Relaxed structures from a DFT study of Se on Si's site at the double Shockley stacking fault (6,2) on (0001) in SiC (P63mc); 4H polytype

They can include metastable forms, forms that only their symmetry keeps from distorting, and reference structures, such as a clean host or a free molecule. Many lattices were held, and may come from another functional. Learned potentials proposed many of the starting structures, and made any amorphous part.

A periodic cell with the fault and a point defect at one site (144 C, 1 Se and 143 Si atoms), relaxed in r2SCAN:
288
Lattice="9.2277 -5.3276 0 0 10.6552 0 -1.538 0.8879 30.1994" pbc="T T T"
Si 4.622 -2.66 0.004
Si 7.693 -2.657 0.008
Si 6.159 0.005 0.002
Si 4.611 2.671 0.008
Si 7.681 2.667 0.004
Si -0.001 5.349 0.001
Si 3.077 5.349 0.001
Si 6.145 5.332 0.002
Si 1.538 7.996 0.006
C 1.538 2.993 1.797
C 4.641 -2.679 1.89
C 7.7 -2.663 1.897
C 3.231 -0.121 1.852
C 6.167 -0.004 1.89
C 7.663 2.65 1.89
C 4.604 2.664 1.897
C 9.074 5.207 1.853
C 6.137 5.324 1.89
C -0.024 5.378 1.887
C 3.101 5.378 1.888
C 1.538 7.991 1.895
Si 6.159 -1.776 2.523
Se 1.539 0.856 2.503
Si 4.649 0.885 2.531
Si 7.679 0.898 2.521
Si -0.008 3.614 2.513
Si 3.085 3.614 2.513
Si 6.145 3.552 2.523
Si 1.538 6.218 2.518
Si 4.626 6.225 2.521
Si 7.655 6.213 2.531
Si -0.028 8.826 2.533
Si 3.104 8.826 2.532
C 6.154 -1.78 4.419
C 4.614 0.881 4.421
C 7.686 0.884 4.419
C 6.151 3.547 4.419
C 0 3.554 4.413
C 3.076 3.554 4.413
C 1.539 6.211 4.416
C 4.618 6.211 4.419
C 7.691 6.209 4.421
C -0.006 8.863 4.423
C 3.083 8.863 4.423
C 1.539 0.857 4.569
Si 7.694 -2.665 5.042
Si 6.155 -0.007 5.047
Si 1.538 2.684 5.05
Si 4.611 2.662 5.042
Si 7.682 2.653 5.05
Si 0 5.327 5.043
Si 3.077 5.327 5.043
Si 6.149 5.321 5.047
Si 1.539 7.981 5.047
Si 4.622 7.981 5.05
Si 3.103 -0.03 5.071
Si -0.026 10.625 5.072
C 7.691 -2.668 6.93
C 3.085 -0.012 6.949
C 6.153 -0.006 6.934
C 1.538 2.663 6.935
C 4.612 2.659 6.93
C 7.686 2.658 6.936
C 0 5.326 6.931
C 3.076 5.325 6.931
C 6.151 5.322 6.934
C 1.538 7.987 6.933
C 4.618 7.986 6.936
C -0.009 10.644 6.949
Si 4.622 -0.898 7.575
Si 7.692 -0.892 7.564
Si -0.001 1.772 7.565
Si 3.077 1.772 7.565
Si 6.15 1.77 7.565
Si 1.538 4.441 7.567
Si 4.612 4.436 7.564
Si 7.682 4.43 7.575
Si -0.001 7.099 7.565
Si 3.077 7.099 7.565
Si 6.154 7.098 7.565
Si 1.538 9.76 7.57
C 4.617 -0.893 9.463
C 7.691 -0.891 9.456
C 0.001 1.773 9.457
C 3.076 1.773 9.457
C 6.151 1.772 9.457
C 1.538 4.438 9.458
C 4.613 4.437 9.456
C 7.687 4.435 9.463
C 0 7.101 9.457
C 3.077 7.101 9.457
C 6.153 7.1 9.458
C 1.538 9.764 9.46
Si 7.691 -2.666 10.082
Si 3.077 -0.003 10.083
Si 6.154 -0.003 10.084
Si 1.538 2.662 10.082
Si 4.614 2.661 10.082
Si 7.689 2.659 10.084
Si 0.001 5.325 10.082
Si 3.076 5.325 10.082
Si 6.151 5.325 10.084
Si 1.538 7.988 10.083
Si 4.615 7.987 10.084
Si 0 10.652 10.083
C 7.69 -2.665 11.968
C 0 -0.001 11.969
C 3.077 -0.001 11.969
C 6.153 -0.001 11.969
C 1.539 2.663 11.968
C 4.614 2.663 11.968
C 7.69 2.662 11.97
C 0.001 5.326 11.968
C 3.076 5.326 11.968
C 6.151 5.326 11.97
C 1.539 7.99 11.969
C 4.615 7.989 11.97
Si 7.69 -4.441 12.595
Si 3.076 -1.777 12.595
Si 6.153 -1.777 12.595
Si 1.538 0.887 12.595
Si 4.615 0.887 12.595
Si 7.691 0.887 12.597
Si 0.001 3.551 12.595
Si 3.077 3.551 12.595
Si 6.152 3.551 12.596
Si 1.539 6.214 12.596
Si 4.614 6.214 12.597
Si 0.001 8.878 12.595
C 7.691 -4.439 14.482
C 3.077 -1.776 14.482
C 6.153 -1.776 14.482
C 1.539 0.888 14.481
C 4.615 0.888 14.481
C 7.691 0.888 14.483
C 0.001 3.552 14.481
C 3.077 3.552 14.481
C 6.153 3.552 14.482
C 1.539 6.216 14.482
C 4.614 6.216 14.482
C 0.001 8.88 14.481
Si 6.153 -3.551 15.108
Si 1.539 -0.887 15.108
Si 4.615 -0.887 15.108
Si 7.691 -0.888 15.108
Si 0.001 1.777 15.108
Si 3.077 1.777 15.108
Si 6.153 1.776 15.108
Si 1.539 4.44 15.108
Si 4.615 4.44 15.108
Si 7.691 4.44 15.108
Si 0.001 7.104 15.108
Si 3.077 7.104 15.108
C 6.153 -3.55 16.994
C 1.539 -0.886 16.994
C 4.615 -0.886 16.994
C 7.691 -0.886 16.994
C 0.001 1.778 16.994
C 3.077 1.778 16.994
C 6.153 1.778 16.994
C 1.539 4.441 16.994
C 4.615 4.441 16.994
C 7.691 4.441 16.994
C 0.001 7.105 16.994
C 3.077 7.105 16.994
Si 4.615 -2.662 17.62
Si 7.691 -2.662 17.62
Si 0.001 0.002 17.62
Si 3.077 0.002 17.62
Si 6.153 0.002 17.62
Si 1.539 2.666 17.62
Si 4.615 2.666 17.62
Si 7.691 2.666 17.62
Si 0.001 5.33 17.62
Si 3.077 5.33 17.62
Si 6.153 5.33 17.62
Si 1.539 7.994 17.62
C 4.614 -2.66 19.506
C 7.69 -2.66 19.506
C 0 0.004 19.506
C 3.076 0.004 19.506
C 6.152 0.004 19.506
C 1.538 2.668 19.506
C 4.614 2.668 19.506
C 7.69 2.668 19.506
C 0 5.331 19.506
C 3.076 5.331 19.506
C 6.152 5.332 19.506
C 1.538 7.995 19.506
Si 7.69 -4.435 20.132
Si 3.076 -1.771 20.132
Si 6.152 -1.772 20.132
Si 1.538 0.892 20.132
Si 4.613 0.892 20.132
Si 7.69 0.892 20.132
Si 0 3.556 20.132
Si 3.076 3.556 20.132
Si 6.152 3.556 20.132
Si 1.538 6.22 20.132
Si 4.614 6.22 20.132
Si 0 8.884 20.132
C 7.689 -4.433 22.018
C 3.075 -1.769 22.017
C 6.151 -1.77 22.018
C 1.537 0.894 22.018
C 4.612 0.894 22.017
C 7.689 0.894 22.017
C -0.001 3.558 22.018
C 3.075 3.558 22.018
C 6.151 3.559 22.017
C 1.537 6.222 22.017
C 4.614 6.222 22.017
C -0.001 8.886 22.018
Si 6.151 -3.545 22.649
Si 1.537 -0.881 22.649
Si 4.614 -0.882 22.649
Si 7.689 -0.882 22.649
Si -0.001 1.782 22.65
Si 3.075 1.782 22.649
Si 6.15 1.783 22.646
Si 1.537 4.446 22.649
Si 4.612 4.446 22.649
Si 7.689 4.446 22.649
Si -0.001 7.11 22.648
Si 3.076 7.11 22.646
C 6.151 -3.544 24.541
C 1.537 -0.88 24.541
C 4.614 -0.88 24.54
C 7.689 -0.88 24.54
C -0.001 1.784 24.542
C 3.075 1.783 24.542
C 6.149 1.785 24.535
C 1.537 4.447 24.54
C 4.612 4.447 24.54
C 7.688 4.448 24.541
C -0.001 7.112 24.539
C 3.076 7.112 24.535
Si 7.689 -4.432 25.167
Si 3.076 -1.769 25.163
Si 6.152 -1.768 25.166
Si 1.537 0.896 25.167
Si 4.615 0.896 25.163
Si 7.687 0.898 25.16
Si -0.001 3.56 25.167
Si 3.074 3.559 25.166
Si 6.15 3.559 25.163
Si 1.54 6.226 25.16
Si 4.612 6.224 25.163
Si -0.001 8.888 25.165
C 3.079 -1.768 27.047
C 4.616 0.897 27.048
C 7.684 0.902 27.041
C 6.148 3.559 27.047
C 1.543 6.23 27.041
C 4.61 6.224 27.048
C 7.688 -4.431 27.055
C 6.153 -1.768 27.053
C 1.538 0.897 27.055
C 0 3.565 27.054
C 3.073 3.56 27.053
C 0 8.889 27.052
Si 4.615 -2.657 27.684
Si 7.691 -2.653 27.689
Si 0 0.008 27.684
Si 3.083 0.005 27.675
Si 6.154 0.009 27.683
Si 1.536 2.674 27.689
Si 4.612 2.671 27.684
Si 7.687 2.676 27.681
Si 3.073 5.336 27.683
Si 6.144 5.333 27.676
Si 0 5.354 27.665
Si 1.54 8.003 27.681
C 0 5.374 29.538
C 4.618 -2.66 29.577
C 7.697 -2.655 29.588
C 0 0.008 29.583
C 3.091 0.001 29.563
C 6.157 0.007 29.577
C 1.531 2.672 29.588
C 4.609 2.668 29.577
C 7.685 2.681 29.574
C 3.071 5.334 29.577
C 6.137 5.329 29.563
C 1.542 8.009 29.574
Si 1.556 0.882 30.174
Si 0 3.616 30.181
Si 7.672 6.209 30.175

A periodic cell with the fault and a point defect at one site (144 C, 1 Se and 143 Si atoms), relaxed in r2SCAN:
288
Lattice="9.2277 -5.3276 0 0 10.6552 0 -1.538 0.8879 30.1994" pbc="T T T"
Si 7.691 -2.66 0.005
Si 6.154 0.002 0.002
Si 1.537 2.678 0.031
Si 4.61 2.667 0.006
Si 7.686 2.661 0.006
Si 0.003 5.331 0.005
Si 3.071 5.331 0.005
Si 6.147 5.329 0.002
Si 1.537 7.988 -0.001
Si 4.616 7.989 0.006
C 3.225 -0.055 1.816
C 9.077 5.272 1.815
C 7.69 -2.654 1.894
C 6.16 -0.004 1.893
C 7.675 2.649 1.894
C 4.612 2.673 1.894
C 1.538 2.755 1.86
C -0.01 5.337 1.893
C 3.086 5.337 1.893
C 6.142 5.323 1.893
C 1.537 7.975 1.878
C 4.628 7.976 1.894
Si 7.647 -4.412 2.524
Si 6.153 -1.775 2.525
Si 4.655 0.915 2.524
Si 7.691 0.883 2.522
Si 0.024 3.548 2.508
Si 3.05 3.548 2.509
Si 6.15 3.552 2.525
Si 1.538 6.204 2.511
Si 4.611 6.211 2.522
Si -0.005 8.844 2.53
Si 3.08 8.844 2.53
Se 1.537 0.34 2.7
C 7.691 -4.44 4.42
C 3.088 -1.782 4.426
C 6.154 -1.777 4.421
C 4.612 0.888 4.42
C 7.686 0.886 4.42
C -0.004 3.556 4.414
C 3.078 3.556 4.415
C 6.149 3.551 4.422
C 1.538 6.216 4.413
C 4.617 6.214 4.42
C -0.013 8.873 4.426
C 1.537 0.888 4.561
Si 7.694 -2.659 5.044
Si 6.155 -0.003 5.046
Si 1.537 2.709 5.046
Si 4.608 2.668 5.044
Si -0.001 5.33 5.039
Si 3.076 5.33 5.039
Si 6.147 5.324 5.046
Si 1.537 7.989 5.042
Si 3.114 -0.026 5.096
Si 7.679 2.656 5.05
Si 4.623 7.984 5.05
Si -0.039 10.629 5.097
C 4.616 -2.666 6.938
C 7.689 -2.664 6.933
C 6.151 -0.002 6.934
C 1.537 2.666 6.938
C 4.612 2.663 6.933
C 7.685 2.662 6.938
C -0.001 5.328 6.93
C 3.074 5.328 6.93
C 6.15 5.326 6.935
C 1.536 7.992 6.932
C 3.083 -0.004 6.961
C -0.009 10.651 6.961
Si 4.622 -0.894 7.579
Si 7.691 -0.887 7.565
Si -0.003 1.781 7.572
Si 3.076 1.781 7.572
Si 6.148 1.774 7.568
Si 1.537 4.444 7.567
Si 4.61 4.44 7.565
Si 7.678 4.433 7.58
Si -0.002 7.102 7.565
Si 3.076 7.102 7.565
Si 6.153 7.101 7.568
Si 1.537 9.761 7.577
C 6.152 -3.553 9.46
C 4.616 -0.89 9.466
C 7.689 -0.888 9.458
C -0.001 1.777 9.462
C 3.075 1.777 9.461
C 6.149 1.775 9.46
C 1.537 4.441 9.459
C 4.612 4.44 9.458
C 7.685 4.438 9.466
C -0.002 7.104 9.458
C 3.075 7.104 9.458
C 1.537 9.766 9.464
Si 7.689 -2.663 10.085
Si -0.002 0 10.087
Si 3.076 0 10.087
Si 6.153 0 10.087
Si 1.537 2.666 10.086
Si 4.613 2.664 10.086
Si 7.688 2.662 10.086
Si -0.001 5.328 10.084
Si 3.075 5.328 10.084
Si 6.149 5.327 10.087
Si 1.537 7.99 10.085
Si 4.614 7.989 10.086
C 4.613 -2.664 11.971
C 7.689 -2.663 11.971
C -0.001 0.001 11.971
C 3.076 0.001 11.971
C 6.152 0 11.971
C 1.538 2.665 11.971
C 4.614 2.665 11.971
C 7.689 2.663 11.971
C -0.001 5.328 11.97
C 3.076 5.328 11.97
C 6.15 5.328 11.972
C 1.537 7.991 11.97
Si 7.689 -4.439 12.598
Si 3.075 -1.776 12.597
Si 6.151 -1.775 12.598
Si 1.537 0.889 12.598
Si 4.614 0.889 12.598
Si 7.69 0.888 12.598
Si 0 3.553 12.598
Si 3.076 3.553 12.598
Si 6.152 3.552 12.598
Si 1.537 6.216 12.597
Si 4.613 6.216 12.598
Si 0 8.88 12.597
C 7.69 -4.438 14.483
C 3.076 -1.775 14.483
C 6.152 -1.775 14.483
C 1.538 0.889 14.483
C 4.614 0.889 14.483
C 7.69 0.889 14.484
C 0 3.553 14.483
C 3.076 3.553 14.483
C 6.152 3.553 14.483
C 1.538 6.217 14.483
C 4.614 6.217 14.484
C 0 8.881 14.483
Si 6.151 -3.55 15.11
Si 1.538 -0.886 15.109
Si 4.614 -0.887 15.11
Si 7.69 -0.887 15.11
Si 0 1.777 15.11
Si 3.076 1.777 15.11
Si 6.152 1.777 15.11
Si 1.538 4.441 15.11
Si 4.614 4.441 15.11
Si 7.69 4.441 15.11
Si 0 7.105 15.11
Si 3.076 7.105 15.11
C 6.152 -3.55 16.995
C 1.538 -0.886 16.995
C 4.614 -0.886 16.995
C 7.69 -0.886 16.995
C 0 1.778 16.995
C 3.076 1.778 16.995
C 6.152 1.778 16.996
C 1.538 4.442 16.995
C 4.614 4.441 16.995
C 7.69 4.442 16.995
C 0 7.105 16.995
C 3.076 7.105 16.995
Si 4.614 -2.661 17.622
Si 7.69 -2.662 17.622
Si 0 0.002 17.622
Si 3.076 0.002 17.622
Si 6.152 0.002 17.622
Si 1.538 2.666 17.622
Si 4.614 2.666 17.622
Si 7.69 2.666 17.621
Si 0 5.33 17.622
Si 3.076 5.33 17.622
Si 6.152 5.33 17.622
Si 1.538 7.994 17.621
C 4.613 -2.66 19.507
C 7.689 -2.661 19.507
C -0.001 0.003 19.507
C 3.075 0.003 19.507
C 6.151 0.003 19.507
C 1.537 2.667 19.507
C 4.613 2.667 19.507
C 7.689 2.667 19.507
C -0.001 5.331 19.507
C 3.075 5.331 19.507
C 6.151 5.331 19.507
C 1.537 7.995 19.507
Si 7.688 -4.436 20.133
Si 3.075 -1.772 20.133
Si 6.151 -1.772 20.133
Si 1.537 0.891 20.133
Si 4.613 0.891 20.133
Si 7.689 0.892 20.133
Si -0.001 3.555 20.133
Si 3.075 3.555 20.133
Si 6.151 3.555 20.133
Si 1.537 6.219 20.133
Si 4.613 6.219 20.133
Si -0.001 8.883 20.133
C 7.687 -4.435 22.018
C 3.074 -1.771 22.017
C 6.15 -1.771 22.018
C 1.536 0.892 22.018
C 4.612 0.893 22.017
C 7.688 0.893 22.017
C -0.002 3.556 22.018
C 3.074 3.556 22.018
C 6.15 3.556 22.018
C 1.536 6.22 22.017
C 4.612 6.22 22.018
C -0.002 8.884 22.018
Si 6.15 -3.547 22.649
Si 1.536 -0.883 22.65
Si 4.612 -0.883 22.649
Si 7.688 -0.883 22.649
Si -0.002 1.78 22.65
Si 3.074 1.78 22.649
Si 6.15 1.781 22.648
Si 1.536 4.444 22.649
Si 4.612 4.444 22.649
Si 7.688 4.444 22.65
Si -0.002 7.108 22.649
Si 3.074 7.108 22.648
C 6.15 -3.547 24.541
C 1.536 -0.883 24.541
C 4.612 -0.883 24.54
C 7.687 -0.883 24.539
C -0.002 1.781 24.541
C 3.074 1.781 24.541
C 6.149 1.781 24.538
C 1.537 4.445 24.539
C 4.612 4.445 24.54
C 7.687 4.445 24.541
C -0.002 7.108 24.54
C 3.074 7.108 24.538
Si 7.688 -4.434 25.165
Si 3.075 -1.772 25.164
Si 6.15 -1.77 25.165
Si 1.536 0.893 25.165
Si 4.613 0.893 25.164
Si 7.687 0.893 25.165
Si -0.002 3.558 25.163
Si 3.074 3.557 25.165
Si 6.149 3.555 25.164
Si 1.537 6.221 25.164
Si 4.611 6.221 25.164
Si -0.002 8.884 25.166
C 3.076 -1.774 27.048
C 4.614 0.893 27.049
C 7.687 0.894 27.048
C -0.001 3.561 27.046
C 6.149 3.554 27.048
C 1.538 6.222 27.048
C 4.611 6.22 27.049
C 7.687 -4.434 27.052
C 6.15 -1.77 27.05
C 1.538 0.894 27.052
C 3.075 3.557 27.05
C -0.002 8.884 27.052
Si 4.614 -2.66 27.684
Si 7.691 -2.652 27.68
Si -0.001 0.004 27.679
Si 3.08 0.001 27.676
Si 6.152 0.005 27.685
Si 1.534 2.675 27.681
Si 4.611 2.667 27.684
Si 7.686 2.668 27.683
Si -0.001 5.337 27.682
Si 3.073 5.332 27.685
Si 6.145 5.328 27.676
Si 1.538 7.995 27.683
C 4.616 -2.663 29.577
C 7.691 -2.651 29.57
C -0.001 0.007 29.579
C 3.085 -0.005 29.567
C 6.153 0.004 29.578
C 1.535 2.676 29.57
C 4.61 2.665 29.577
C 7.686 2.669 29.575
C -0.001 5.34 29.562
C 3.073 5.331 29.578
C 6.141 5.323 29.567
C 1.54 7.997 29.575
Si 7.673 -4.425 30.148
Si 1.552 0.902 30.148

A periodic cell with the fault and a point defect at one site (144 C, 1 Se and 143 Si atoms), relaxed in r2SCAN:
288
Lattice="9.2277 -5.3276 0 0 10.6552 0 -1.538 0.8879 30.1994" pbc="T T T"
Si 4.626 -2.671 0
Si 7.691 -2.664 0.006
Si 6.165 -0.007 0
Si 4.615 2.662 0.007
Si 7.685 2.658 0.001
Si 0.002 5.336 0.002
Si 3.079 5.336 0.001
Si 6.146 5.322 0.002
Si 1.541 7.993 0.007
C 3.325 -0.143 1.807
C 1.52 2.874 1.841
C 9.036 5.238 1.84
C 7.69 -2.663 1.895
C 6.195 -0.004 1.888
C 7.673 2.65 1.889
C 4.608 2.659 1.896
C 3.08 5.35 1.889
C 6.122 5.317 1.889
C -0.005 5.359 1.889
C 1.539 8 1.896
C 4.64 7.957 1.888
Si 6.153 -1.776 2.519
Se 1.524 0.898 2.502
Si 4.667 0.873 2.518
Si 7.696 0.893 2.521
Si 6.146 3.549 2.522
Si -0.028 3.601 2.529
Si 3.09 3.591 2.528
Si 1.538 6.222 2.523
Si 4.614 6.209 2.521
Si 7.633 6.216 2.529
Si -0.026 8.848 2.528
Si 3.116 8.842 2.518
C 3.077 -1.776 4.415
C 6.148 -1.773 4.417
C 4.615 0.888 4.415
C 7.687 0.893 4.419
C -0.008 3.564 4.422
C 3.07 3.558 4.421
C 6.146 3.554 4.418
C 1.534 6.22 4.419
C 4.608 6.217 4.419
C 7.675 6.218 4.422
C -0.007 8.882 4.42
C 1.52 0.899 4.588
Si 4.613 -2.663 5.045
Si 7.683 -2.659 5.046
Si 6.152 0.001 5.045
Si 4.61 2.664 5.043
Si 7.681 2.665 5.047
Si -0.005 5.339 5.048
Si 3.071 5.335 5.047
Si 6.14 5.328 5.048
Si 1.536 7.996 5.043
Si 3.094 -0.01 5.06
Si 1.528 2.7 5.072
Si -0.036 10.646 5.072
C 4.611 -2.661 6.933
C 7.685 -2.661 6.933
C 3.077 0 6.943
C 6.149 0.002 6.933
C 4.607 2.666 6.931
C 7.682 2.667 6.934
C -0.005 5.335 6.935
C 3.07 5.334 6.934
C 6.144 5.329 6.935
C 1.533 7.997 6.931
C 1.532 2.68 6.951
C -0.017 10.653 6.951
Si 6.147 -3.55 7.565
Si 4.615 -0.888 7.571
Si 7.686 -0.884 7.565
Si -0.007 1.781 7.57
Si 3.072 1.781 7.568
Si 6.146 1.778 7.565
Si 4.606 4.443 7.565
Si 7.676 4.439 7.576
Si 1.532 4.453 7.576
Si -0.006 7.11 7.565
Si 3.072 7.109 7.565
Si 1.532 9.769 7.568
C 6.148 -3.55 9.458
C 1.533 -0.885 9.459
C 4.612 -0.886 9.461
C 7.686 -0.885 9.458
C -0.005 1.779 9.46
C 3.071 1.779 9.459
C 6.147 1.778 9.457
C 1.533 4.447 9.464
C 4.608 4.442 9.458
C 7.681 4.441 9.464
C -0.005 7.108 9.458
C 3.072 7.108 9.457
Si 4.611 -2.662 10.084
Si 7.685 -2.661 10.084
Si -0.005 0.002 10.084
Si 3.072 0.002 10.083
Si 6.149 0.002 10.084
Si 1.534 2.668 10.084
Si 4.609 2.666 10.083
Si 7.684 2.666 10.085
Si -0.005 5.333 10.085
Si 3.072 5.332 10.085
Si 6.145 5.33 10.085
Si 1.534 7.995 10.083
C 4.611 -2.662 11.97
C 7.686 -2.661 11.969
C -0.003 0.002 11.969
C 3.073 0.002 11.969
C 6.149 0.002 11.97
C 1.535 2.666 11.969
C 4.611 2.666 11.969
C 7.686 2.665 11.97
C -0.004 5.331 11.97
C 3.073 5.331 11.97
C 6.148 5.33 11.97
C 1.535 7.994 11.969
Si 7.687 -4.438 12.596
Si 3.073 -1.774 12.596
Si 6.149 -1.774 12.596
Si 1.535 0.89 12.596
Si 4.611 0.89 12.596
Si 7.687 0.89 12.597
Si -0.003 3.554 12.596
Si 3.073 3.554 12.596
Si 6.149 3.554 12.596
Si 1.535 6.218 12.596
Si 4.611 6.218 12.597
Si -0.003 8.881 12.596
C 7.688 -4.438 14.482
C 3.074 -1.774 14.482
C 6.15 -1.774 14.482
C 1.536 0.889 14.482
C 4.612 0.889 14.482
C 7.688 0.889 14.483
C -0.002 3.553 14.482
C 3.074 3.553 14.482
C 6.15 3.553 14.482
C 1.536 6.217 14.482
C 4.612 6.217 14.483
C -0.002 8.881 14.482
Si 6.15 -3.55 15.108
Si 1.536 -0.887 15.108
Si 4.612 -0.887 15.108
Si 7.688 -0.887 15.108
Si -0.002 1.777 15.108
Si 3.074 1.777 15.108
Si 6.15 1.777 15.109
Si 1.536 4.441 15.108
Si 4.612 4.441 15.108
Si 7.688 4.441 15.108
Si -0.002 7.105 15.108
Si 3.074 7.105 15.109
C 6.151 -3.551 16.994
C 1.537 -0.887 16.994
C 4.613 -0.887 16.994
C 7.689 -0.887 16.994
C -0.001 1.777 16.994
C 3.075 1.777 16.994
C 6.151 1.777 16.995
C 1.537 4.44 16.994
C 4.613 4.44 16.994
C 7.689 4.44 16.994
C -0.001 7.104 16.994
C 3.075 7.104 16.995
Si 4.613 -2.663 17.62
Si 7.689 -2.663 17.62
Si -0.001 0.001 17.62
Si 3.075 0.001 17.62
Si 6.151 0.001 17.62
Si 1.537 2.665 17.62
Si 4.613 2.665 17.62
Si 7.689 2.665 17.62
Si -0.001 5.328 17.62
Si 3.075 5.328 17.62
Si 6.151 5.328 17.62
Si 1.537 7.992 17.62
C 4.614 -2.663 19.506
C 7.69 -2.663 19.506
C 0 0.001 19.506
C 3.075 0.001 19.506
C 6.151 0.001 19.506
C 1.538 2.665 19.506
C 4.613 2.665 19.506
C 7.689 2.665 19.506
C 0 5.328 19.506
C 3.075 5.328 19.506
C 6.152 5.329 19.506
C 1.538 7.992 19.506
Si 7.69 -4.439 20.132
Si 3.075 -1.775 20.132
Si 6.152 -1.775 20.132
Si 1.537 0.889 20.132
Si 4.613 0.889 20.131
Si 7.69 0.889 20.131
Si 0 3.552 20.132
Si 3.075 3.553 20.132
Si 6.151 3.553 20.131
Si 1.537 6.216 20.131
Si 4.614 6.216 20.131
Si 0 8.88 20.132
C 7.69 -4.439 22.018
C 3.076 -1.775 22.017
C 6.152 -1.776 22.017
C 1.538 0.889 22.018
C 4.614 0.888 22.017
C 7.69 0.888 22.016
C 0 3.552 22.018
C 3.076 3.552 22.017
C 6.152 3.553 22.016
C 1.538 6.216 22.016
C 4.614 6.216 22.016
C 0 8.88 22.017
Si 6.152 -3.551 22.648
Si 1.538 -0.887 22.648
Si 4.615 -0.888 22.647
Si 7.69 -0.888 22.648
Si 0 1.776 22.649
Si 3.076 1.776 22.648
Si 6.152 1.776 22.646
Si 1.538 4.44 22.648
Si 4.614 4.44 22.648
Si 7.69 4.44 22.648
Si 0 7.104 22.648
Si 3.076 7.103 22.646
C 6.153 -3.552 24.54
C 1.54 -0.888 24.54
C 4.616 -0.889 24.538
C 7.692 -0.888 24.54
C 0.002 1.776 24.542
C 3.077 1.775 24.54
C 6.154 1.776 24.534
C 1.539 4.439 24.54
C 4.615 4.439 24.539
C 7.691 4.44 24.54
C 0.002 7.104 24.539
C 3.077 7.102 24.535
Si 7.691 -4.44 25.166
Si 6.154 -1.776 25.164
Si 1.54 0.887 25.166
Si 4.618 0.888 25.16
Si 7.691 0.889 25.161
Si 6.153 3.55 25.162
Si 0.002 3.551 25.166
Si 3.077 3.551 25.165
Si 1.541 6.216 25.162
Si 4.614 6.215 25.161
Si 0.002 8.88 25.165
Si 3.078 8.876 25.16
C 4.623 0.888 27.042
C 7.692 0.891 27.046
C 6.153 3.547 27.046
C 1.543 6.218 27.046
C 4.613 6.214 27.045
C 3.081 8.872 27.042
C 6.155 -1.777 27.05
C 1.544 0.885 27.053
C 3.077 3.55 27.052
C 0.003 3.552 27.054
C 7.691 6.214 27.053
C 0.003 8.88 27.052
Si 7.692 -2.664 27.683
Si 0.004 -0.001 27.686
Si 3.092 -0.009 27.666
Si 6.158 -0.001 27.681
Si 1.541 2.662 27.686
Si 4.615 2.66 27.682
Si 7.692 2.665 27.682
Si 0.003 5.336 27.673
Si 3.076 5.326 27.682
Si 6.146 5.321 27.672
Si 1.542 7.993 27.682
Si 4.618 7.987 27.681
C 3.107 -0.017 29.543
C 7.693 -2.665 29.582
C 0.005 0.004 29.585
C 6.163 -0.002 29.573
C 1.538 2.658 29.585
C 4.612 2.658 29.575
C 7.691 2.669 29.575
C 0.003 5.346 29.558
C 3.072 5.325 29.575
C 6.138 5.316 29.558
C 1.542 7.996 29.575
C 4.622 7.983 29.574
Si 1.581 0.864 30.175
Si 0.001 3.578 30.172
Si 7.667 6.203 30.172
